Relaxed crystal structures

La3MoO7 (P212121), relaxed in r2SCAN+U:
{"group": "P2_12_12_1", "cell": {"a": 7.653, "b": 7.739, "c": 11.097}, "sites": [["La", "4a", 0.0293, 0.0093, 0.2462], ["La", "4a", 0.1918, 0.2537, 0.5198], ["La", "4a", 0.2014, 0.2446, 0.9655], ["Mo", "4a", 0.0028, 0.499, 0.7499], ["O", "4a", 0.0103, 0.7618, 0.3813], ["O", "4a", 0.0392, 0.7479, 0.118], ["O", "4a", 0.0757, 0.2555, 0.742], ["O", "4a", 0.1277, 0.5532, 0.6112], ["O", "4a", 0.1747, 0.9652, 0.6291], ["O", "4a", 0.1927, 0.5313, 0.8692], ["O", "4a", 0.2113, 0.9625, 0.8709]]}

La8Mo7O24 (P-1), relaxed in r2SCAN+U:
{"group": "P-1", "cell": {"a": 8.143, "b": 8.033, "c": 8.145, "alpha": 91.21, "beta": 92.18, "gamma": 89.63}, "sites": [["La", "2i", 0.2633, 0.2361, 0.2075], ["La", "2i", 0.7729, 0.2493, 0.7227], ["La", "2i", 0.2819, 0.254, 0.727], ["La", "2i", 0.7996, 0.2274, 0.2184], ["Mo", "1b", 0, 0, 0.5], ["Mo", "1c", 0, 0.5, 0], ["Mo", "1d", 0.5, 0, 0], ["Mo", "1e", 0.5, 0.5, 0], ["Mo", "1f", 0.5, 0, 0.5], ["Mo", "1g", 0, 0.5, 0.5], ["Mo", "1h", 0.5, 0.5, 0.5], ["O", "2i", 0.029, 0.2465, 0.5668], ["O", "2i", 0.5397, 0.2463, 0.06], ["O", "2i", 0.9367, 0.2667, 0.9626], ["O", "2i", 0.4233, 0.2491, 0.4648], ["O", "2i", 0.2701, 0.0548, 0.9416], ["O", "2i", 0.7499, 0.0424, 0.444], ["O", "2i", 0.0553, 0.0505, 0.2741], ["O", "2i", 0.556, 0.0481, 0.7552], ["O", "2i", 0.2434, 0.4444, 0.9614], ["O", "2i", 0.7494, 0.4406, 0.4451], ["O", "2i", 0.0477, 0.4439, 0.2496], ["O", "2i", 0.5449, 0.4419, 0.7515]]}

La7Mo8O24 (P1), relaxed in r2SCAN+U:
{"group": "P1", "cell": {"a": 8.066, "b": 8.061, "c": 8.107, "alpha": 89.75, "beta": 90.88, "gamma": 89.83}, "sites": [["La", "1a", 0.7695, 0.25, 0.7177], ["La", "1a", 0.2787, 0.245, 0.7231], ["La", "1a", 0.7995, 0.241, 0.2263], ["La", "1a", 0.7442, 0.7501, 0.7647], ["La", "1a", 0.2426, 0.7597, 0.274], ["La", "1a", 0.7384, 0.7495, 0.2552], ["La", "1a", 0.2345, 0.748, 0.7601], ["Mo", "1a", 0.5072, 0.0055, -0.0052], ["Mo", "1a", 0.0186, 0.4943, -0.0022], ["Mo", "1a", 0.5063, 0.4929, 0.4838], ["Mo", "1a", 0.0089, -0.0011, 0.493], ["Mo", "1a", 0.0149, -0.0016, -0.006], ["Mo", "1a", 0.509, 0.4967, -0.0063], ["Mo", "1a", 0.5085, 0.0007, 0.4897], ["Mo", "1a", 0.0091, 0.497, 0.491], ["O", "1a", 0.0337, 0.2484, 0.5676], ["O", "1a", 0.5612, 0.241, 0.0306], ["O", "1a", 0.9515, 0.2492, 0.9539], ["O", "1a", 0.4609, 0.2579, 0.4828], ["O", "1a", 0.9739, 0.7473, 0.4341], ["O", "1a", 0.4835, 0.7551, 0.9377], ["O", "1a", 0.0756, 0.7452, 0.0284], ["O", "1a", 0.5719, 0.7413, 0.5208], ["O", "1a", 0.2692, 0.0275, 0.9324], ["O", "1a", 0.7547, 0.95, 0.0304], ["O", "1a", 0.7575, 0.0514, 0.4518], ["O", "1a", 0.2609, 0.9442, 0.5373], ["O", "1a", 0.0333, 0.0345, 0.2432], ["O", "1a", 0.9695, 0.9418, 0.7437], ["O", "1a", 0.5552, 0.0447, 0.7436], ["O", "1a", 0.4808, 0.9352, 0.2401], ["O", "1a", 0.2534, 0.4629, 0.9285], ["O", "1a", 0.7672, 0.5502, 0.0244], ["O", "1a", 0.7571, 0.4428, 0.447], ["O", "1a", 0.2606, 0.5542, 0.5316], ["O", "1a", 0.0332, 0.4632, 0.2337], ["O", "1a", 0.9679, 0.5476, 0.7484], ["O", "1a", 0.5542, 0.467, 0.7364], ["O", "1a", 0.4794, 0.5569, 0.2478]]}

La12Mo11O36 (P-1), relaxed in r2SCAN+U:
{"group": "P-1", "cell": {"a": 5.861, "b": 8.098, "c": 16.931, "alpha": 90.39, "beta": 90.14, "gamma": 89.36}, "sites": [["La", "2i", 0.0553, 0.2397, 0.1557], ["La", "2i", 0.0513, 0.2511, 0.4956], ["La", "2i", 0.0542, 0.249, 0.8344], ["La", "2i", 0.575, 0.2283, 0.0051], ["La", "2i", 0.552, 0.2481, 0.3375], ["La", "2i", 0.5553, 0.2585, 0.6703], ["Mo", "1c", 0, 0.5, 0], ["Mo", "2i", 0.5012, -0.0042, 0.1691], ["Mo", "2i", -0.0014, -0.0012, 0.3331], ["Mo", "2i", -0.0025, 0.4974, 0.3306], ["Mo", "2i", 0.4956, 0.4954, 0.1642], ["Mo", "1f", 0.5, 0, 0.5], ["Mo", "1h", 0.5, 0.5, 0.5], ["O", "2i", 0.4603, 0.2458, 0.2006], ["O", "2i", 0.4622, 0.2508, 0.5333], ["O", "2i", 0.4692, 0.2531, 0.8674], ["O", "2i", 0.9609, 0.2469, 0.2962], ["O", "2i", 0.9648, 0.2518, 0.6329], ["O", "2i", 0.9608, 0.2687, 0.9663], ["O", "2i", 0.3291, 0.0406, 0.0731], ["O", "2i", 0.2943, 0.0537, 0.3998], ["O", "2i", 0.309, 0.0537, 0.7298], ["O", "2i", 0.7867, 0.0439, 0.1157], ["O", "2i", 0.7976, 0.0537, 0.4337], ["O", "2i", 0.789, 0.0565, 0.7667], ["O", "2i", 0.2866, 0.4348, 0.0633], ["O", "2i", 0.2965, 0.4484, 0.3989], ["O", "2i", 0.3027, 0.4506, 0.7353], ["O", "2i", 0.796, 0.4406, 0.0982], ["O", "2i", 0.7964, 0.4461, 0.4322], ["O", "2i", 0.8001, 0.4472, 0.7691]]}

La4Mo3O12 (P-1), relaxed in r2SCAN+U:
{"group": "P-1", "cell": {"a": 5.688, "b": 5.744, "c": 9.336, "alpha": 72.1, "beta": 89.79, "gamma": 60.38}, "sites": [["La", "2i", 0.1357, 0.7244, 0.4094], ["La", "2i", 0.2851, 0.4212, 0.8511], ["Mo", "1a", 0, 0, 0], ["Mo", "2i", 0.4227, 0.162, 0.2662], ["O", "2i", 0.1163, 0.1761, 0.3644], ["O", "2i", 0.1343, 0.5987, 0.1375], ["O", "2i", 0.2801, 0.2713, 0.6318], ["O", "2i", 0.2877, 0.8431, 0.8743], ["O", "2i", 0.2944, 0.0294, 0.1146], ["O", "2i", 0.4433, 0.6671, 0.6293]]}

La12Mo11O36 (P-1), relaxed in r2SCAN+U:
{"group": "P-1", "cell": {"a": 17.562, "b": 8.102, "c": 5.65, "alpha": 90.47, "beta": 90.15, "gamma": 89.38}, "sites": [["La", "2i", 0.0188, 0.2349, 0.4818], ["La", "2i", 0.3508, 0.2562, 0.4878], ["La", "2i", 0.6844, 0.2501, 0.4887], ["La", "2i", 0.182, 0.2592, 0.0046], ["La", "2i", 0.5171, 0.2501, 0.0135], ["La", "2i", 0.8629, 0.2239, 0.017], ["Mo", "1c", 0, 0.5, 0], ["Mo", "2i", 0.1697, 0.0041, 0.4922], ["Mo", "2i", 0.3334, 0.0036, -0.0011], ["Mo", "2i", 0.3314, 0.5057, -0.0006], ["Mo", "2i", 0.1651, 0.5083, 0.5002], ["Mo", "1f", 0.5, 0, 0.5], ["Mo", "1h", 0.5, 0.5, 0.5], ["O", "2i", 0.1571, 0.2552, 0.593], ["O", "2i", 0.4873, 0.2508, 0.6013], ["O", "2i", 0.8206, 0.2442, 0.6104], ["O", "2i", 0.3194, 0.2543, 0.8993], ["O", "2i", 0.6525, 0.2452, 0.899], ["O", "2i", 0.9927, 0.2698, 0.8862], ["O", "2i", 0.1139, 0.0521, 0.2009], ["O", "2i", 0.4327, 0.0547, 0.1972], ["O", "2i", 0.7663, 0.0416, 0.2101], ["O", "2i", 0.2686, 0.053, 0.3095], ["O", "2i", 0.5995, 0.0514, 0.3022], ["O", "2i", 0.9242, 0.0466, 0.3388], ["O", "2i", 0.0941, 0.4443, 0.2019], ["O", "2i", 0.4316, 0.4488, 0.1984], ["O", "2i", 0.7684, 0.4344, 0.1981], ["O", "2i", 0.2651, 0.4527, 0.3023], ["O", "2i", 0.5998, 0.4469, 0.3015], ["O", "2i", 0.9326, 0.4326, 0.2922]]}

La12Mo11O36 (P1), relaxed in r2SCAN+U:
{"group": "P1", "cell": {"a": 5.748, "b": 5.769, "c": 27.546, "alpha": 90.12, "beta": 95.65, "gamma": 119.79}, "sites": [["La", "1a", 0, 0, 0], ["La", "1a", 0.0189, 0.4939, 0.5688], ["La", "1a", 0.0983, 0.0561, 0.1399], ["La", "1a", 0.2151, 0.6022, 0.825], ["La", "1a", 0.2399, 0.11, 0.3978], ["La", "1a", 0.4435, 0.222, 0.6546], ["La", "1a", 0.4669, 0.7303, 0.2273], ["La", "1a", 0.5826, 0.2692, 0.9112], ["La", "1a", 0.6643, 0.8381, 0.4834], ["La", "1a", 0.6958, 0.3479, 0.0608], ["La", "1a", 0.7981, 0.878, 0.7401], ["La", "1a", 0.885, 0.4543, 0.3121], ["Mo", "1a", 0.1205, 0.5517, 0.6973], ["Mo", "1a", 0.1791, 0.0934, 0.2707], ["Mo", "1a", 0.277, 0.6256, 0.9531], ["Mo", "1a", 0.3413, 0.1666, 0.5266], ["Mo", "1a", 0.4033, 0.7068, 0.1002], ["Mo", "1a", 0.5053, 0.2411, 0.7826], ["Mo", "1a", 0.5627, 0.7818, 0.3559], ["Mo", "1a", 0.7305, 0.8586, 0.612], ["Mo", "1a", 0.7861, 0.3932, 0.1862], ["Mo", "1a", 0.8976, 0.9376, 0.8674], ["Mo", "1a", 0.9526, 0.475, 0.4412], ["O", "1a", 0.0125, 0.6756, 0.9053], ["O", "1a", 0.0336, 0.8147, 0.6553], ["O", "1a", 0.0439, 0.7152, 0.2361], ["O", "1a", 0.0955, 0.8598, 0.4731], ["O", "1a", 0.111, 0.7651, 0.0693], ["O", "1a", 0.1331, 0.4918, 0.1494], ["O", "1a", 0.1588, 0.2695, 0.9157], ["O", "1a", 0.2049, 0.29, 0.7402], ["O", "1a", 0.2087, 0.6723, 0.3879], ["O", "1a", 0.2378, 0.0374, 0.8335], ["O", "1a", 0.255, 0.4304, 0.4846], ["O", "1a", 0.2793, 0.324, 0.0671], ["O", "1a", 0.3115, 0.4734, 0.3033], ["O", "1a", 0.3704, 0.8604, 0.7502], ["O", "1a", 0.3968, 0.9894, 0.9824], ["O", "1a", 0.4268, 0.9051, 0.5697], ["O", "1a", 0.4508, 0.3047, 0.2209], ["O", "1a", 0.4751, 0.6614, 0.6656], ["O", "1a", 0.4781, 0.0453, 0.3139], ["O", "1a", 0.5205, 0.0632, 0.1391], ["O", "1a", 0.5405, 0.8308, 0.9013], ["O", "1a", 0.5552, 0.5812, 0.982], ["O", "1a", 0.588, 0.4738, 0.5803], ["O", "1a", 0.6454, 0.6221, 0.8165], ["O", "1a", 0.6483, 0.5205, 0.3989], ["O", "1a", 0.6739, 0.6408, 0.1443], ["O", "1a", 0.696, 0.2784, 0.4947], ["O", "1a", 0.7179, 0.9412, 0.0658], ["O", "1a", 0.7692, 0.4421, 0.7304], ["O", "1a", 0.8029, 0.1916, 0.8261], ["O", "1a", 0.8118, 0.091, 0.4091], ["O", "1a", 0.8731, 0.2432, 0.6441], ["O", "1a", 0.8775, 0.1413, 0.229], ["O", "1a", 0.9134, 0.8887, 0.3227], ["O", "1a", 0.9647, 0.4152, 0.9857], ["O", "1a", 0.9862, 0.0538, 0.5585]]}
